Relaxed structures: Fm-3m CoSi2(111) on Fm-3m Pt(111)

4 cells of CoSi2(111) on 7 of Pt(111), with [1-10] along [2-31]; the film is strained by −1.9% and −1.9% in the plane and +1.7% along its normal. The learned potential PET-MAD placed the film on the substrate, for up to three pairs of terminations. DFT then relaxed up to 6 Å on each side of the interface, with the rest of the substrate held and the rest of the film rigid, and the same atoms of each slab alone.

The interface (16 Co, 42 Pt and 32 Si atoms), relaxed in r2SCAN+rVV10:
90
Lattice="-1.3914 7.2298 0 -5.5655 -4.8199 0 0 0 38.4" pbc="T T F"
Pt -5.564 -1.602 7.212
Pt -2.781 -1.602 7.212
Pt -4.172 0.808 7.212
Pt -1.389 0.808 7.212
Pt -5.564 3.218 7.212
Pt -2.781 3.218 7.212
Pt -1.39 5.628 7.212
Pt -5.565 -3.213 9.503
Pt -4.173 -0.803 9.503
Pt -1.391 -0.803 9.503
Pt -5.565 1.607 9.503
Pt -2.782 1.607 9.503
Pt -4.173 4.017 9.503
Pt -1.39 4.017 9.503
Pt -4.174 -2.41 11.755
Pt -5.566 0 11.755
Pt -2.783 0 11.755
Pt 0 0 11.755
Pt -4.174 2.41 11.755
Pt -1.391 2.41 11.755
Pt -2.783 4.82 11.755
Pt -5.555 -1.609 14.009
Pt -2.78 -1.598 14.009
Pt -4.177 0.798 14.009
Pt -1.375 0.802 14.004
Pt -5.569 3.204 14.006
Pt -2.78 3.214 13.974
Pt -1.393 5.635 14.006
Pt -2.75 1.609 16.233
Pt -4.161 3.999 16.235
Pt -1.388 4.026 16.234
Pt -5.504 -3.23 16.31
Pt -4.159 -0.804 16.301
Pt -1.386 -0.76 16.31
Pt -5.585 1.572 16.311
Pt -4.123 2.364 18.505
Pt -1.344 2.459 18.504
Pt -2.815 4.816 18.507
Pt -4.093 -2.441 18.671
Pt -5.601 -0.033 18.671
Pt -2.758 0.069 18.666
Pt -6.932 2.411 18.803
Si -4.142 -0.797 20.442
Si -1.327 1.472 20.548
Si -4.977 2.868 20.547
Si -1.94 5.327 20.541
Co -6.233 -1.208 21.159
Co -3.451 1.226 21.153
Co -4.125 4.828 21.152
Co -6.924 2.417 21.445
Si -2.747 3.223 22.031
Si -4.827 -2.766 22.085
Si -2.091 -0.404 22.081
Si -5.502 0.787 22.084
Si -6.231 -1.191 23.512
Si -3.438 1.229 23.509
Si -4.132 4.83 23.511
Si -6.918 2.427 23.659
Co -2.078 -0.389 24.35
Co -2.745 3.229 24.311
Co -4.821 -2.772 24.352
Co -5.511 0.796 24.352
Si -4.137 -0.791 25.194
Si -1.358 1.63 25.167
Si -4.822 2.826 25.168
Si -2.055 5.228 25.166
Si -4.832 -2.797 26.658
Si -2.049 -0.387 26.658
Si -5.527 0.818 26.658
Si -2.744 3.228 26.658
Co -4.138 -0.788 27.47
Co -1.355 1.621 27.47
Co -4.833 2.826 27.47
Co -2.051 5.236 27.47
Si -6.223 -1.19 28.28
Si -3.44 1.22 28.28
Si -6.918 2.425 28.28
Si -4.136 4.834 28.28
Si -4.136 -0.791 29.765
Si -1.353 1.618 29.765
Si -4.831 2.823 29.765
Si -2.049 5.233 29.765
Co -6.224 -1.195 30.591
Co -3.441 1.215 30.591
Co -6.919 2.42 30.591
Co -4.137 4.83 30.591
Si -4.833 -2.798 31.24
Si -2.05 -0.388 31.24
Si -5.528 0.817 31.24
Si -2.745 3.227 31.24

The strained slab of Fm-3m CoSi2(111) alone (16 Co and 32 Si atoms), relaxed in r2SCAN+rVV10:
48
Lattice="-1.3914 7.2298 0 -5.5655 -4.8199 0 0 0 24" pbc="T T F"
Si -4.134 -0.79 6.605
Si -1.352 1.62 6.605
Si -4.83 2.825 6.605
Si -2.047 5.235 6.605
Co -6.221 -1.189 7.321
Co -3.438 1.221 7.321
Co -6.916 2.426 7.321
Co -4.134 4.836 7.321
Si -4.829 -2.795 8.14
Si -2.046 -0.385 8.14
Si -5.525 0.82 8.14
Si -2.742 3.23 8.14
Si -6.221 -1.189 9.623
Si -3.438 1.221 9.623
Si -6.916 2.426 9.623
Si -4.133 4.836 9.623
Co -4.83 -2.797 10.444
Co -2.047 -0.387 10.444
Co -5.525 0.818 10.444
Co -2.743 3.228 10.444
Si -4.133 -0.787 11.245
Si -1.351 1.623 11.245
Si -4.829 2.828 11.245
Si -2.046 5.238 11.245
Si -4.828 -2.796 12.743
Si -2.046 -0.386 12.743
Si -5.524 0.819 12.743
Si -2.741 3.229 12.743
Co -4.135 -0.788 13.555
Co -1.352 1.622 13.555
Co -4.83 2.827 13.555
Co -2.048 5.237 13.555
Si -6.22 -1.19 14.365
Si -3.437 1.22 14.365
Si -6.915 2.425 14.365
Si -4.133 4.835 14.365
Si -4.133 -0.791 15.85
Si -1.35 1.619 15.85
Si -4.828 2.824 15.85
Si -2.045 5.234 15.85
Co -6.221 -1.194 16.676
Co -3.438 1.216 16.676
Co -6.916 2.421 16.676
Co -4.133 4.831 16.676
Si -4.829 -2.798 17.325
Si -2.047 -0.388 17.325
Si -5.525 0.817 17.325
Si -2.742 3.227 17.325
